Relaxed surfaces of AgAu13Pd2Cu8 (Cmmm)

Miller indices refer to the conventional cell with roughly a = 8.0 Å, b = 8.1 Å, c = 11.3 Å. A slab's termination, or an adsorbate's site, needn't be the most stable one. Unless it was free, the lattice is the bulk crystal's, which may come from another functional.

A (001) slab (1 Ag, 13 Au, 8 Cu and 2 Pd atoms), relaxed in RPBE with the first 12 atoms held:
24
Lattice="5.7868 0 0 -0.0087 5.7868 0 0 0 23.8404" pbc="T T F"
Ag 0 0 5.907
Au 2.893 0 5.992
Au -0.004 2.893 5.992
Au 2.889 2.893 5.953
Au 1.439 1.442 8.158
Au 4.339 1.446 8.171
Au 1.439 4.341 8.171
Au 4.339 4.345 8.158
Cu 0 0 9.982
Cu 2.893 0 9.989
Cu -0.004 2.893 9.989
Cu 2.889 2.893 10.001
Au 1.442 1.445 11.77
Pd 4.339 1.446 11.768
Pd 1.439 4.341 11.768
Au 4.336 4.342 11.77
Cu 0 0 13.565
Cu 2.893 0 13.562
Cu -0.004 2.893 13.562
Cu 2.889 2.893 13.56
Au 4.337 1.447 15.343
Au 1.441 4.34 15.343
Au 1.445 1.447 15.372
Au 4.333 4.34 15.372

A (001) slab (2 Ag, 26 Au, 16 Cu and 4 Pd atoms), relaxed in RPBE with the first 24 atoms held:
48
Lattice="5.7781 5.7868 0 -5.7956 5.7868 0 0 0 23.8404" pbc="T T F"
Au -1.45 1.448 5.994
Au 1.445 1.447 5.966
Au -4.346 4.339 5.994
Au -1.454 4.34 5.966
Au 1.441 4.339 5.994
Au 4.333 4.34 5.966
Au -1.458 7.234 5.994
Au 1.436 7.234 5.966
Cu 0 0 7.771
Cu -2.898 2.893 7.779
Cu -0.004 2.893 7.775
Cu 2.889 2.893 7.779
Cu -2.902 5.787 7.775
Cu -0.009 5.787 7.771
Cu 2.885 5.787 7.775
Cu -0.013 8.68 7.775
Pd -1.447 1.445 9.568
Au 1.441 1.443 9.568
Pd -4.348 4.342 9.568
Au -1.45 4.344 9.568
Pd 1.438 4.342 9.568
Au 4.337 4.344 9.568
Pd -1.456 7.232 9.568
Au 1.432 7.23 9.568
Cu 0.001 0 11.348
Cu -2.897 2.894 11.335
Cu -0.004 2.894 11.34
Cu 2.89 2.894 11.335
Cu -2.902 5.787 11.34
Cu -0.008 5.787 11.348
Cu 2.885 5.787 11.34
Cu -0.012 8.681 11.34
Au -1.446 1.446 13.154
Au 1.441 1.443 13.168
Au -4.347 4.343 13.156
Au -1.447 4.348 13.168
Au 1.44 4.343 13.155
Au 4.34 4.347 13.168
Au -1.455 7.233 13.154
Au 1.431 7.229 13.168
Au -0.006 2.893 15.323
Au -2.896 5.794 15.324
Au 2.891 5.793 15.323
Au -0.014 8.68 15.323
Au -2.899 2.9 15.358
Au 2.888 2.9 15.358
Ag -5.79 5.787 15.412
Ag -0.003 5.787 15.412

A (001) slab with O2H added as an adsorbate (2 Ag, 26 Au, 16 Cu, 1 H, 2 O and 4 Pd atoms), relaxed in RPBE with the first 24 atoms held:
51
Lattice="5.7781 5.7868 0 -5.7956 5.7868 0 0 0 23.8404" pbc="T T F"
Au -1.45 1.448 5.994
Au 1.445 1.447 5.966
Au -4.346 4.339 5.994
Au -1.454 4.34 5.966
Au 1.441 4.339 5.994
Au 4.333 4.34 5.966
Au -1.458 7.234 5.994
Au 1.436 7.234 5.966
Cu 0 0 7.771
Cu -2.898 2.893 7.779
Cu -0.004 2.893 7.775
Cu 2.889 2.893 7.779
Cu -2.902 5.787 7.775
Cu -0.009 5.787 7.771
Cu 2.885 5.787 7.775
Cu -0.013 8.68 7.775
Pd -1.447 1.445 9.568
Au 1.441 1.443 9.568
Pd -4.348 4.342 9.568
Au -1.45 4.344 9.568
Pd 1.438 4.342 9.568
Au 4.337 4.344 9.568
Pd -1.456 7.232 9.568
Au 1.432 7.23 9.568
Cu -2.887 2.894 11.335
Cu -0.015 2.894 11.341
Cu -5.789 5.79 11.348
Cu -2.907 5.79 11.341
Cu -0.017 5.791 11.348
Cu 2.891 5.79 11.338
Cu -2.895 8.675 11.338
Cu -0.028 8.673 11.339
Au 1.437 4.34 13.124
Au 1.428 7.233 13.142
Au -1.43 1.442 13.16
Au -4.347 4.347 13.162
Au -1.466 4.363 13.186
Au -4.355 7.216 13.187
Au -1.475 7.217 13.187
Au -1.437 10.139 13.167
Au 0.006 2.924 15.304
Au 2.893 2.965 15.334
Au 2.874 5.796 15.316
Au 2.896 8.63 15.328
Au -0.013 8.657 15.298
Au -2.789 5.803 15.374
Ag 0.052 5.789 15.429
Ag 5.702 5.793 15.476
O -4.153 5.592 17.116
H 1.332 1.559 17.838
O -3.971 6.569 18.175

A (001) slab with O2H added as an adsorbate (2 Ag, 26 Au, 16 Cu, 1 H, 2 O and 4 Pd atoms), relaxed in RPBE with the first 24 atoms held:
51
Lattice="5.7781 5.7868 0 -5.7956 5.7868 0 0 0 23.8404" pbc="T T F"
Au -1.45 1.448 5.994
Au 1.445 1.447 5.966
Au -4.346 4.339 5.994
Au -1.454 4.34 5.966
Au 1.441 4.339 5.994
Au 4.333 4.34 5.966
Au -1.458 7.234 5.994
Au 1.436 7.234 5.966
Cu 0 0 7.771
Cu -2.898 2.893 7.779
Cu -0.004 2.893 7.775
Cu 2.889 2.893 7.779
Cu -2.902 5.787 7.775
Cu -0.009 5.787 7.771
Cu 2.885 5.787 7.775
Cu -0.013 8.68 7.775
Pd -1.447 1.445 9.568
Au 1.441 1.443 9.568
Pd -4.348 4.342 9.568
Au -1.45 4.344 9.568
Pd 1.438 4.342 9.568
Au 4.337 4.344 9.568
Pd -1.456 7.232 9.568
Au 1.432 7.23 9.568
Cu -2.892 2.896 11.34
Cu -0.012 2.883 11.342
Cu 2.886 2.896 11.328
Cu -2.911 5.771 11.339
Cu -0.009 5.792 11.348
Cu 2.889 5.8 11.34
Cu -0.011 8.673 11.337
Cu 0.003 0.012 11.351
Au 1.431 4.343 13.122
Au -1.475 7.22 13.133
Au -1.445 10.141 13.14
Au -1.445 1.456 13.185
Au -4.339 4.343 13.184
Au -1.464 4.344 13.195
Au -4.353 7.212 13.186
Au 1.435 7.243 13.174
Au -0.015 2.869 15.311
Au 2.936 5.815 15.332
Au -2.768 6 15.337
Au -0.104 8.614 15.278
Au 2.841 3.034 15.364
Ag 0.1 5.746 15.412
Au 2.84 8.613 15.416
Ag 0.003 11.537 15.441
O -3.05 4.619 17.084
O -4.383 4.919 17.66
H 1.16 9.831 18.028

A (001) slab with O2H added as an adsorbate (2 Ag, 26 Au, 16 Cu, 1 H, 2 O and 4 Pd atoms), relaxed in RPBE with the first 24 atoms held:
51
Lattice="5.7781 5.7868 0 -5.7956 5.7868 0 0 0 23.8404" pbc="T T F"
Ag 0 0 5.907
Ag -0.009 5.787 5.907
Au -2.898 2.893 5.953
Au -0.004 2.893 5.992
Au 2.889 2.893 5.953
Au -2.902 5.787 5.992
Au 2.885 5.787 5.992
Au -0.013 8.68 5.992
Au -1.448 1.446 8.171
Au 1.439 1.442 8.158
Au -4.347 4.341 8.171
Au -1.448 4.345 8.158
Au 1.439 4.341 8.171
Au 4.339 4.345 8.158
Au -1.457 7.233 8.171
Au 1.431 7.228 8.158
Cu 0 0 9.982
Cu -2.898 2.893 10.001
Cu -0.004 2.893 9.989
Cu 2.889 2.893 10.001
Cu -2.902 5.787 9.989
Cu -0.009 5.787 9.982
Cu 2.885 5.787 9.989
Cu -0.013 8.68 9.989
Pd -1.44 1.446 11.739
Pd -1.454 7.231 11.735
Au 1.437 1.445 11.753
Pd -4.342 4.342 11.78
Au -1.457 4.341 11.778
Pd 1.446 4.34 11.778
Au 4.332 4.343 11.779
Au 1.437 7.231 11.753
Cu -0.012 5.795 13.529
Cu -0.018 8.666 13.527
Cu -0.009 0.059 13.579
Cu -0.012 2.84 13.572
Cu -2.922 5.842 13.558
Cu 2.931 5.845 13.561
Cu -2.922 8.625 13.555
Cu 2.922 8.619 13.556
Au -1.454 4.36 15.308
Au 1.451 4.36 15.267
Au -1.415 7.228 15.344
Au -1.462 10.1 15.311
Au 1.441 10.101 15.265
Au 1.403 7.228 15.356
Au -4.244 7.228 15.456
Au 4.252 7.228 15.452
O -0.002 1.678 17.175
O 0.026 0.551 18.126
H -0.324 1.007 18.916

A (001) slab with O2H added as an adsorbate (2 Ag, 26 Au, 16 Cu, 1 H, 2 O and 4 Pd atoms), relaxed in RPBE with the first 24 atoms held:
51
Lattice="5.7781 5.7868 0 -5.7956 5.7868 0 0 0 23.8404" pbc="T T F"
Ag 0 0 5.907
Ag -0.009 5.787 5.907
Au -2.898 2.893 5.953
Au -0.004 2.893 5.992
Au 2.889 2.893 5.953
Au -2.902 5.787 5.992
Au 2.885 5.787 5.992
Au -0.013 8.68 5.992
Au -1.448 1.446 8.171
Au 1.439 1.442 8.158
Au -4.347 4.341 8.171
Au -1.448 4.345 8.158
Au 1.439 4.341 8.171
Au 4.339 4.345 8.158
Au -1.457 7.233 8.171
Au 1.431 7.228 8.158
Cu 0 0 9.982
Cu -2.898 2.893 10.001
Cu -0.004 2.893 9.989
Cu 2.889 2.893 10.001
Cu -2.902 5.787 9.989
Cu -0.009 5.787 9.982
Cu 2.885 5.787 9.989
Cu -0.013 8.68 9.989
Pd -4.348 4.341 11.737
Pd 1.442 4.34 11.743
Pd -1.447 1.447 11.779
Au 1.441 1.448 11.768
Au -1.449 4.342 11.765
Au 4.33 4.343 11.764
Pd -1.453 7.229 11.774
Au 1.433 7.229 11.766
Cu -2.913 5.777 13.536
Cu -0.009 8.694 13.54
Cu 2.867 8.691 13.536
Cu -0.012 11.558 13.542
Cu 2.848 2.937 13.564
Cu 0.052 2.958 13.572
Cu 0.052 5.725 13.576
Cu 2.829 5.735 13.572
Au -1.449 1.45 15.267
Au -4.347 4.343 15.343
Au -1.486 4.342 15.344
Au -4.353 7.205 15.332
Au -1.455 7.229 15.274
Au 1.431 7.266 15.339
Au -1.435 10.127 15.342
Au 1.419 4.342 15.514
O 1.911 4.121 17.634
O 1.586 5.284 18.411
H 0.741 5.014 18.824
